Relaxed structures from a DFT study of W on Te's site in free-standing monolayer 2H-WTe2

They can include metastable forms and reference structures, such as a clean host or a free molecule. Learned potentials proposed many of the starting structures, and made any amorphous part.

A slab (Te71W37, charge -1, net moment 1 μB), relaxed in HSE06:
108
Lattice="21.1208 0 0 -10.5604 18.2912 0 0 0 20" pbc="T T F"
Te -1.803 5.285 8.057
Te -8.645 17.135 8.055
Te -0.114 1.966 8.302
Te 3.427 2.002 8.325
Te 7.009 2.03 8.324
Te 10.546 2.039 8.346
Te 17.57 2.032 8.251
Te 14.091 2.055 8.342
Te 1.688 5.016 8.324
Te 8.755 5.065 8.345
Te 12.288 5.075 8.318
Te 15.821 5.109 8.279
Te 3.503 8.104 8.324
Te 7.004 8.099 8.345
Te 10.524 8.109 8.325
Te 14.058 8.136 8.288
Te -3.538 8.21 8.253
Te 0.016 8.182 8.294
Te -5.26 11.19 8.276
Te -1.73 11.22 8.281
Te 1.787 11.203 8.32
Te 5.279 11.162 8.346
Te 8.779 11.153 8.318
Te 12.315 11.155 8.288
Te -6.979 14.171 8.254
Te -3.469 14.232 8.281
Te 3.558 14.245 8.345
Te 7.065 14.224 8.342
Te 10.575 14.195 8.278
Te 0.043 14.252 8.324
Te 8.785 17.25 8.252
Te -5.227 17.263 8.293
Te -1.725 17.286 8.32
Te 1.795 17.298 8.345
Te 5.303 17.288 8.316
Te 5.209 5.04 8.37
W -1.873 3.367 9.916
W -10.338 18.034 9.916
W -0.111 6.114 10.037
W -3.52 6.171 10.027
W -8.737 15.206 10.027
W -7.081 18.186 10.037
W 7.069 0.002 10.111
W 10.579 0.005 10.134
W 14.133 0.013 10.135
W 17.612 0.008 10.114
W 1.591 2.953 10.125
W 5.218 2.973 10.124
W 8.763 3.035 10.138
W 12.314 3.062 10.129
W 15.89 3.096 10.084
W 3.423 6.082 10.125
W 6.998 6.073 10.143
W 10.535 6.082 10.125
W 14.061 6.111 10.087
W 5.25 9.12 10.139
W 8.774 9.131 10.125
W 12.306 9.137 10.094
W -5.293 9.17 10.072
W -1.772 9.194 10.067
W 1.776 9.169 10.111
W -7.025 12.171 10.072
W -3.497 12.208 10.081
W 0.017 12.212 10.108
W 3.534 12.208 10.134
W 7.049 12.183 10.129
W 10.563 12.17 10.087
W -5.244 15.209 10.067
W -1.737 15.249 10.108
W 1.794 15.263 10.133
W 5.317 15.282 10.135
W 8.867 15.262 10.083
W -0.598 1.686 11.19
Te -0.026 8.136 11.85
Te -5.287 17.25 11.85
Te 3.367 1.927 11.874
Te 6.992 2.008 11.931
Te 10.555 2.04 11.925
Te 14.135 2.077 11.897
Te 17.716 2.094 11.886
Te 1.592 5.002 11.875
Te 5.19 5.029 11.903
Te 8.769 5.068 11.93
Te 12.322 5.095 11.912
Te 15.865 5.14 11.856
Te -1.805 5.165 11.888
Te 3.475 8.1 11.931
Te 7.013 8.109 11.93
Te 10.551 8.124 11.906
Te 14.079 8.142 11.88
Te -3.528 8.166 11.857
Te -5.266 11.186 11.874
Te -1.754 11.193 11.889
Te 1.762 11.19 11.916
Te 5.284 11.17 11.925
Te 8.813 11.172 11.912
Te 12.331 11.171 11.88
Te -7.012 14.201 11.857
Te -3.504 14.224 11.889
Te 0.02 14.238 11.91
Te 3.558 14.245 11.926
Te 10.624 14.218 11.856
Te 7.107 14.252 11.897
Te -8.749 17.193 11.889
Te -1.749 17.271 11.916
Te 1.795 17.299 11.926
Te 5.328 17.303 11.945
Te 8.911 17.345 11.885

A slab (Te71W37, charge -2, net moment 2 μB), relaxed in HSE06:
108
Lattice="21.1208 0 0 -10.5604 18.2912 0 0 0 20" pbc="T T F"
Te -1.806 5.292 8.03
Te -8.64 17.13 8.03
Te -0.096 1.977 8.285
Te 3.438 1.999 8.319
Te 7.014 2.026 8.31
Te 10.547 2.034 8.338
Te 14.092 2.038 8.327
Te 17.603 2.028 8.29
Te 1.69 5.026 8.319
Te 8.758 5.064 8.335
Te 12.294 5.069 8.315
Te 15.827 5.094 8.282
Te 3.502 8.109 8.31
Te 7.005 8.101 8.335
Te 10.527 8.109 8.319
Te 14.057 8.131 8.281
Te -3.543 8.204 8.252
Te 0.013 8.182 8.288
Te -5.266 11.186 8.271
Te -1.739 11.215 8.271
Te 1.776 11.2 8.304
Te 5.275 11.165 8.338
Te 8.777 11.16 8.314
Te 12.31 11.156 8.281
Te -6.987 14.17 8.251
Te -3.477 14.226 8.271
Te 0.029 14.243 8.314
Te 3.541 14.234 8.336
Te 7.051 14.232 8.327
Te 10.566 14.207 8.281
Te -5.228 17.26 8.288
Te -1.733 17.278 8.303
Te 1.777 17.29 8.336
Te 5.255 17.261 8.267
Te 8.797 17.279 8.289
Te 5.211 5.041 8.357
W -1.802 3.408 9.921
W -10.271 18.074 9.921
W -0.129 6.116 10.026
W -3.506 6.164 10.023
W -8.734 15.221 10.022
W -7.088 18.17 10.026
W 7.076 0 10.099
W 1.598 2.955 10.12
W 5.234 2.977 10.112
W 8.764 3.033 10.126
W 12.321 3.047 10.119
W 15.87 3.079 10.08
W 3.436 6.093 10.112
W 6.998 6.072 10.13
W 10.536 6.08 10.116
W 14.064 6.111 10.082
W 5.248 9.121 10.126
W 8.774 9.132 10.116
W 12.307 9.137 10.088
W -1.776 9.196 10.059
W 1.778 9.175 10.099
W 15.822 9.167 10.067
W -3.501 12.205 10.073
W 0.008 12.203 10.097
W 3.516 12.197 10.121
W 7.04 12.195 10.118
W 10.564 12.172 10.081
W 14.09 12.167 10.067
W -5.245 15.203 10.058
W -1.748 15.245 10.097
W 1.777 15.252 10.121
W 5.293 15.278 10.123
W 8.841 15.252 10.079
W 6.943 18.234 10.1
W 0 18.286 10.122
W 3.558 18.285 10.124
W -0.539 1.72 11.2
Te 17.741 2.078 11.833
Te 15.869 5.125 11.845
Te -0.024 8.137 11.835
Te -3.53 8.162 11.849
Te -7.017 14.201 11.849
Te 10.613 14.229 11.844
Te -5.286 17.25 11.835
Te 8.91 17.372 11.834
Te 3.381 1.928 11.858
Te 6.997 2.006 11.919
Te 10.554 2.033 11.909
Te 14.131 2.056 11.895
Te 1.6 5.012 11.858
Te 5.192 5.03 11.89
Te 8.769 5.066 11.917
Te 12.324 5.086 11.898
Te -1.8 5.179 11.908
Te 3.476 8.105 11.919
Te 7.012 8.109 11.917
Te 10.55 8.123 11.895
Te 14.077 8.137 11.875
Te -5.27 11.184 11.866
Te -1.761 11.19 11.882
Te 1.752 11.186 11.909
Te 5.278 11.171 11.909
Te 8.807 11.178 11.898
Te 12.326 11.171 11.875
Te -3.51 14.22 11.881
Te 0.007 14.23 11.897
Te 3.541 14.233 11.911
Te 7.086 14.258 11.894
Te -8.735 17.191 11.907
Te -1.756 17.264 11.91
Te 1.776 17.289 11.911
Te 5.278 17.273 11.97

A slab (Te71W37, charge +2), relaxed in rev-vdW-DF2:
108
Lattice="21.2486 0 0 -10.6243 18.4018 0 0 0 20" pbc="T T F"
Te -0.001 2.045 8.013
Te 3.567 2.023 8.273
Te 7.093 2.045 8.333
Te 14.156 2.045 8.332
Te 17.682 2.024 8.275
Te 10.624 2.05 8.33
Te -1.765 5.144 8.275
Te 1.763 5.145 8.274
Te 5.316 5.115 8.307
Te 8.856 5.115 8.341
Te 12.392 5.115 8.342
Te 15.931 5.115 8.307
Te -3.546 8.188 8.333
Te -0.001 8.223 8.285
Te 3.545 8.187 8.332
Te 7.087 8.18 8.341
Te 10.624 8.179 8.333
Te 14.161 8.18 8.341
Te -5.317 11.243 8.33
Te 5.316 11.243 8.329
Te 8.855 11.242 8.34
Te 12.394 11.242 8.341
Te -1.775 11.254 8.338
Te 1.774 11.254 8.339
Te -7.078 14.305 8.332
Te -3.536 14.306 8.339
Te 0 14.313 8.329
Te 3.536 14.306 8.338
Te 7.077 14.305 8.332
Te 10.624 14.308 8.307
Te -8.821 17.369 8.273
Te -5.273 17.358 8.285
Te -1.762 17.379 8.338
Te 1.761 17.379 8.339
Te 5.273 17.358 8.284
Te 8.821 17.37 8.273
W 0 0.162 10.046
W -1.629 2.986 10.049
W 1.631 2.985 10.047
W 5.287 3.077 10.122
W 15.96 3.077 10.122
W 3.537 6.109 10.122
W 7.067 6.125 10.15
W 17.71 6.108 10.122
W -0.002 6.168 10.086
W -1.756 9.191 10.142
W 1.755 9.191 10.141
W 10.624 12.286 10.15
W -5.314 15.353 10.141
W 5.313 15.354 10.141
W 8.874 15.352 10.121
W 12.375 15.351 10.121
W -7.054 18.386 10.085
W -3.557 18.394 10.142
W 3.558 18.395 10.141
W 7.053 18.386 10.085
W 10.624 0.016 10.155
W 8.858 3.067 10.155
W 12.39 3.067 10.155
W 10.624 6.145 10.159
W 14.181 6.126 10.15
W -5.314 9.206 10.155
W 5.313 9.206 10.154
W 8.862 9.197 10.159
W 12.386 9.196 10.159
W -7.08 12.265 10.154
W -3.555 12.26 10.156
W -0.001 12.276 10.154
W 3.555 12.261 10.155
W 7.08 12.265 10.154
W -1.764 15.332 10.154
W 1.764 15.331 10.154
W 0.002 2.043 11.669
Te 3.466 2.028 11.889
Te 7.058 2.047 11.95
Te 17.781 2.029 11.889
Te -1.72 5.055 11.89
Te 1.718 5.054 11.888
Te 7.096 14.334 11.949
Te -8.877 17.453 11.888
Te 8.877 17.454 11.888
Te 14.19 2.046 11.95
Te 10.624 2.05 11.981
Te 5.294 5.102 11.962
Te 8.847 5.113 11.97
Te 12.4 5.113 11.97
Te 15.954 5.102 11.963
Te -3.53 8.157 11.95
Te 0 8.169 11.964
Te 3.53 8.157 11.95
Te 7.08 8.174 11.969
Te 10.624 8.179 11.987
Te 14.167 8.174 11.97
Te -5.317 11.244 11.981
Te -1.772 11.24 11.964
Te 1.772 11.239 11.963
Te 5.316 11.244 11.981
Te 8.857 11.251 11.969
Te 12.391 11.251 11.969
Te -7.097 14.334 11.95
Te -3.548 14.315 11.964
Te 0 14.313 11.98
Te 3.548 14.315 11.964
Te 10.624 14.334 11.962
Te -5.321 17.385 11.963
Te -1.776 17.385 11.964
Te 1.775 17.384 11.963
Te 5.32 17.385 11.963

A slab (Te71W37, charge +1, net moment 1 μB), relaxed in rev-vdW-DF2:
108
Lattice="21.2486 0 0 -10.6243 18.4018 0 0 0 20" pbc="T T F"
Te 3.581 2.024 8.094
Te 17.664 2.023 8.093
Te -1.773 5.16 8.093
Te 1.771 5.16 8.094
Te -8.816 17.358 8.095
Te 8.814 17.357 8.096
Te 7.096 2.049 8.203
Te 14.149 2.049 8.202
Te 8.856 5.114 8.213
Te 12.39 5.114 8.213
Te -3.552 8.192 8.202
Te 3.55 8.192 8.203
Te 7.084 8.183 8.213
Te 14.162 8.184 8.213
Te 8.851 11.244 8.214
Te 12.396 11.244 8.214
Te -1.772 11.255 8.214
Te 1.77 11.254 8.214
Te -7.079 14.301 8.203
Te -3.536 14.311 8.214
Te 3.534 14.31 8.214
Te 7.077 14.3 8.203
Te -1.766 17.378 8.214
Te 1.763 17.377 8.214
Te -0.002 2.047 8.25
Te 10.623 2.045 8.302
Te 5.309 5.112 8.294
Te 15.938 5.112 8.294
Te -0.001 8.192 8.303
Te 10.623 8.181 8.299
Te -5.312 11.248 8.302
Te 5.31 11.248 8.302
Te -0.001 14.314 8.305
Te 10.623 14.317 8.294
Te -5.303 17.375 8.303
Te 5.3 17.374 8.302
W 1.918 3.155 9.935
W 19.326 3.155 9.934
W 10.623 18.234 9.937
W 3.432 0.064 10.002
W 17.814 0.064 10.002
W 5.285 2.973 10.026
W 15.961 2.973 10.026
W -0.001 6.01 10.001
W -3.447 6.161 10.026
W 3.444 6.16 10.026
W -8.785 15.407 10.027
W 8.784 15.407 10.027
W 7.147 0.045 10.052
W 14.099 0.045 10.051
W 8.794 3.102 10.059
W 12.452 3.102 10.059
W 10.623 6.073 10.061
W 7.14 6.169 10.052
W 14.106 6.169 10.052
W 5.311 9.135 10.059
W 15.935 9.135 10.059
W -1.842 9.237 10.051
W 1.84 9.237 10.052
W 8.799 9.234 10.061
W 12.448 9.234 10.061
W -0.001 12.203 10.064
W 10.623 12.203 10.053
W -3.486 12.302 10.064
W 3.484 12.302 10.064
W 7.14 12.303 10.06
W 14.107 12.303 10.06
W -5.318 15.259 10.052
W 5.317 15.258 10.052
W -1.829 15.37 10.064
W 1.827 15.37 10.064
W -0.001 18.339 10.063
W -0.003 2.049 11.2
Te 10.623 2.049 11.822
Te 5.291 5.102 11.78
Te 15.955 5.102 11.78
Te -0.001 8.145 11.773
Te 10.623 8.18 11.825
Te -5.315 11.246 11.822
Te 5.313 11.246 11.822
Te -0.001 14.314 11.824
Te 10.623 14.338 11.781
Te -5.344 17.399 11.774
Te 5.341 17.399 11.774
Te 3.481 2.041 11.875
Te 17.764 2.041 11.875
Te 7.06 2.053 11.893
Te 14.186 2.053 11.893
Te -1.738 5.065 11.874
Te 1.735 5.065 11.875
Te 8.848 5.114 11.903
Te 12.399 5.114 11.903
Te -3.537 8.158 11.893
Te 3.535 8.158 11.893
Te 7.08 8.176 11.903
Te 14.166 8.176 11.903
Te -1.772 11.24 11.907
Te 1.77 11.24 11.907
Te 8.856 11.251 11.903
Te 12.391 11.251 11.903
Te -7.1 14.33 11.894
Te -3.548 14.318 11.907
Te 3.546 14.317 11.907
Te 7.099 14.33 11.894
Te -8.879 17.435 11.875
Te -1.778 17.385 11.907
Te 1.775 17.385 11.906
Te 8.877 17.436 11.875

A slab (Te71W37), relaxed in rev-vdW-DF2:
108
Lattice="21.2486 0 0 -10.6243 18.4018 0 0 0 20" pbc="T T F"
Te -1.82 5.317 8.044
Te -8.689 17.226 8.026
Te 17.652 2.045 8.211
Te -3.566 8.261 8.238
Te -7.021 14.248 8.245
Te 8.836 17.357 8.239
Te -0.125 1.977 8.34
Te 3.443 2.008 8.339
Te 7.052 2.039 8.31
Te 10.605 2.052 8.343
Te 14.166 2.072 8.334
Te 1.698 5.043 8.329
Te 8.804 5.094 8.338
Te 12.355 5.107 8.305
Te 15.907 5.146 8.274
Te 7.043 8.147 8.335
Te 0.015 8.227 8.299
Te 3.523 8.155 8.315
Te 10.583 8.157 8.321
Te 14.137 8.186 8.28
Te 5.312 11.229 8.343
Te 8.83 11.218 8.31
Te 12.386 11.219 8.278
Te -5.294 11.254 8.273
Te -1.742 11.283 8.276
Te 1.797 11.267 8.311
Te -3.491 14.315 8.273
Te 0.043 14.335 8.321
Te 3.58 14.327 8.34
Te 7.113 14.309 8.332
Te 10.643 14.275 8.272
Te -5.255 17.364 8.295
Te -1.737 17.387 8.313
Te 1.8 17.404 8.334
Te 5.321 17.387 8.301
Te 5.238 5.069 8.372
W -1.935 3.395 9.91
W -10.371 18.109 9.914
W -3.538 6.214 10.039
W -8.786 15.305 10.039
W 7.116 0.007 10.126
W 10.641 0.002 10.147
W 14.213 0.015 10.144
W 17.701 0.025 10.106
W 5.258 2.978 10.139
W 12.386 3.087 10.143
W 15.989 3.111 10.095
W -0.118 6.131 10.054
W 3.434 6.125 10.14
W 10.596 6.114 10.139
W 14.131 6.15 10.1
W -1.797 9.242 10.082
W 1.791 9.226 10.128
W 8.82 9.186 10.139
W 12.377 9.194 10.108
W 15.923 9.217 10.086
W 10.626 12.237 10.101
W 14.172 12.241 10.087
W -3.519 12.28 10.095
W 0.019 12.278 10.122
W 3.551 12.277 10.148
W 7.094 12.261 10.143
W -5.28 15.292 10.081
W -1.752 15.34 10.122
W 1.808 15.359 10.146
W 5.358 15.374 10.145
W 8.926 15.356 10.096
W -7.143 18.277 10.051
W 1.598 2.978 10.171
W 8.806 3.051 10.153
W 7.04 6.113 10.157
W 5.28 9.171 10.154
W -0.595 1.695 11.13
Te 3.399 1.931 11.91
Te 14.215 2.09 11.928
Te 17.822 2.104 11.908
Te 1.606 5.043 11.923
Te 5.22 5.057 11.931
Te -1.828 5.185 11.92
Te 15.952 5.175 11.879
Te -3.556 8.214 11.9
Te -0.03 8.182 11.878
Te 10.61 8.172 11.937
Te 14.158 8.192 11.915
Te 8.864 11.237 11.948
Te 12.402 11.234 11.918
Te -5.301 11.25 11.905
Te -1.766 11.257 11.922
Te -7.055 14.281 11.894
Te -3.527 14.307 11.925
Te 0.021 14.323 11.94
Te 7.153 14.34 11.932
Te 10.691 14.299 11.884
Te -8.806 17.289 11.938
Te -5.317 17.35 11.879
Te 8.963 17.472 11.881
Te 7.037 2.018 11.974
Te 10.615 2.052 11.955
Te 8.819 5.097 11.965
Te 12.389 5.127 11.952
Te 3.497 8.153 11.972
Te 7.053 8.157 11.968
Te 5.316 11.237 11.956
Te 1.772 11.256 11.956
Te 3.583 14.331 11.956
Te -1.759 17.372 11.952
Te 1.805 17.405 11.961
Te 5.357 17.41 11.97

A slab (Te71W37, charge -1, net moment 1 μB), relaxed in rev-vdW-DF2:
108
Lattice="21.2486 0 0 -10.6243 18.4018 0 0 0 20" pbc="T T F"
Te -8.697 17.234 8.026
Te -1.813 5.296 8.061
Te 17.653 2.044 8.214
Te -3.56 8.251 8.246
Te -0.123 1.982 8.278
Te 3.436 2.004 8.338
Te 7.049 2.037 8.311
Te 10.604 2.048 8.34
Te 14.164 2.066 8.34
Te 1.702 5.04 8.318
Te 8.804 5.094 8.343
Te 12.358 5.107 8.307
Te 15.911 5.138 8.274
Te 7.043 8.149 8.337
Te 0.014 8.218 8.297
Te 3.523 8.154 8.321
Te 10.586 8.159 8.321
Te 14.141 8.186 8.287
Te 5.311 11.232 8.341
Te 8.832 11.224 8.318
Te 12.387 11.225 8.282
Te -5.293 11.254 8.275
Te -1.741 11.279 8.281
Te 1.796 11.265 8.314
Te -7.026 14.258 8.259
Te -3.492 14.312 8.274
Te 0.043 14.332 8.321
Te 3.58 14.33 8.345
Te 7.113 14.318 8.334
Te 10.641 14.285 8.269
Te -5.257 17.364 8.288
Te -1.737 17.384 8.318
Te 1.801 17.399 8.333
Te 5.331 17.393 8.308
Te 8.852 17.378 8.267
Te 5.236 5.067 8.367
W -1.921 3.348 9.923
W -10.355 18.161 9.931
W -3.541 6.202 10.041
W -8.802 15.317 10.043
W -7.137 18.267 10.05
W 7.111 0.003 10.125
W 10.644 0.001 10.147
W 14.208 0.005 10.146
W 17.7 0.044 10.122
W 5.255 2.983 10.136
W 12.378 3.085 10.141
W 15.989 3.107 10.094
W -0.1 6.129 10.056
W 3.436 6.118 10.138
W 10.599 6.118 10.139
W 14.137 6.144 10.101
W -5.32 9.219 10.089
W -1.789 9.237 10.084
W 1.785 9.223 10.128
W 8.822 9.185 10.14
W 12.375 9.197 10.11
W 10.631 12.249 10.103
W 14.176 12.238 10.09
W -3.52 12.28 10.098
W 0.02 12.279 10.124
W 3.552 12.275 10.149
W 7.088 12.265 10.143
W -5.269 15.301 10.083
W -1.751 15.332 10.123
W 1.801 15.358 10.148
W 5.357 15.377 10.148
W 8.927 15.355 10.096
W 1.569 2.974 10.153
W 8.808 3.045 10.151
W 7.034 6.113 10.156
W 5.282 9.177 10.154
W -0.584 1.7 11.21
Te 3.383 1.933 11.894
Te 14.212 2.087 11.923
Te 17.808 2.11 11.938
Te 1.609 5.029 11.923
Te 5.217 5.055 11.932
Te 12.391 5.125 11.949
Te -1.817 5.169 11.912
Te 15.953 5.165 11.886
Te -3.551 8.204 11.898
Te -0.027 8.174 11.882
Te 10.611 8.173 11.939
Te 14.162 8.19 11.911
Te -5.299 11.25 11.91
Te 8.864 11.243 11.942
Te 12.402 11.239 11.919
Te -1.765 11.254 11.922
Te -7.059 14.29 11.885
Te -3.526 14.306 11.928
Te 0.02 14.32 11.944
Te 7.155 14.347 11.932
Te 10.686 14.308 11.895
Te -8.804 17.301 11.95
Te -5.317 17.353 11.885
Te -1.76 17.371 11.947
Te 8.967 17.476 11.894
Te 7.032 2.017 11.969
Te 10.614 2.049 11.956
Te 8.818 5.096 11.958
Te 3.497 8.149 11.965
Te 7.053 8.158 11.966
Te 5.316 11.24 11.959
Te 1.772 11.254 11.955
Te 3.582 14.332 11.954
Te 1.803 17.402 11.964
Te 5.359 17.413 11.974

A slab (Te71W37, charge -2, net moment 2 μB), relaxed in rev-vdW-DF2:
108
Lattice="21.2486 0 0 -10.6243 18.4018 0 0 0 20" pbc="T T F"
Te -1.814 5.314 8.022
Te -8.699 17.241 8.021
Te -3.56 8.254 8.243
Te -7.027 14.259 8.244
Te -0.113 1.979 8.267
Te 3.446 2.018 8.333
Te 7.056 2.036 8.304
Te 10.611 2.047 8.345
Te 17.694 2.043 8.257
Te 14.174 2.057 8.321
Te 1.701 5.042 8.332
Te 8.81 5.095 8.337
Te 12.367 5.103 8.308
Te 15.926 5.13 8.286
Te 7.047 8.15 8.337
Te 0.016 8.222 8.302
Te 3.521 8.159 8.305
Te 10.591 8.16 8.32
Te 14.146 8.184 8.28
Te 5.308 11.232 8.345
Te 8.832 11.226 8.308
Te 12.389 11.226 8.279
Te -5.293 11.257 8.276
Te -1.744 11.283 8.272
Te 1.79 11.27 8.304
Te -3.496 14.317 8.271
Te 0.035 14.332 8.318
Te 3.571 14.327 8.336
Te 7.098 14.313 8.321
Te 10.635 14.295 8.286
Te -5.265 17.372 8.302
Te -1.74 17.384 8.304
Te 1.797 17.398 8.336
Te 5.313 17.38 8.29
Te 8.846 17.369 8.257
Te 5.24 5.07 8.365
W -1.853 3.411 9.926
W -10.366 18.159 9.926
W -0.134 6.125 10.047
W -3.509 6.207 10.038
W -8.775 15.327 10.038
W -7.157 18.289 10.047
W 7.127 0.007 10.121
W 14.212 0.008 10.141
W 5.273 2.986 10.133
W 8.808 3.049 10.147
W 12.402 3.075 10.136
W 15.973 3.085 10.093
W 3.451 6.14 10.133
W 10.603 6.116 10.134
W 14.141 6.151 10.097
W -5.323 9.218 10.085
W -1.795 9.25 10.078
W 1.799 9.236 10.121
W 5.274 9.17 10.147
W 8.828 9.192 10.134
W 12.384 9.195 10.105
W -7.074 12.249 10.085
W 10.627 12.238 10.097
W -3.515 12.283 10.093
W 0.014 12.276 10.118
W 3.537 12.278 10.142
W 7.094 12.27 10.136
W -5.282 15.289 10.078
W -1.756 15.342 10.118
W 1.796 15.349 10.141
W 5.343 15.371 10.141
W 8.888 15.358 10.092
W 0.007 18.392 10.142
W 7.05 18.383 10.114
W 1.57 2.951 10.162
W 7.04 6.109 10.151
W -0.567 1.718 11.207
Te 3.396 1.946 11.899
Te 10.62 2.048 11.941
Te 14.219 2.076 11.932
Te 17.838 2.096 11.887
Te 1.613 5.035 11.9
Te 5.221 5.059 11.924
Te 12.4 5.121 11.939
Te -1.813 5.188 11.945
Te 15.967 5.157 11.867
Te -3.549 8.209 11.892
Te -0.023 8.177 11.863
Te 10.616 8.174 11.93
Te 14.165 8.188 11.911
Te 5.313 11.241 11.941
Te 8.864 11.245 11.939
Te 12.403 11.241 11.911
Te -5.299 11.253 11.899
Te -1.767 11.257 11.921
Te -7.06 14.291 11.892
Te -3.529 14.31 11.921
Te 0.013 14.32 11.934
Te 3.573 14.328 11.95
Te 7.137 14.343 11.933
Te 10.679 14.317 11.867
Te -8.808 17.305 11.945
Te -5.325 17.36 11.864
Te 8.964 17.469 11.887
Te 7.041 2.017 11.967
Te 8.823 5.098 11.954
Te 3.497 8.156 11.967
Te 7.056 8.159 11.955
Te 1.767 11.258 11.952
Te -1.762 17.37 11.952
Te 1.8 17.399 11.95
Te 5.342 17.396 11.979
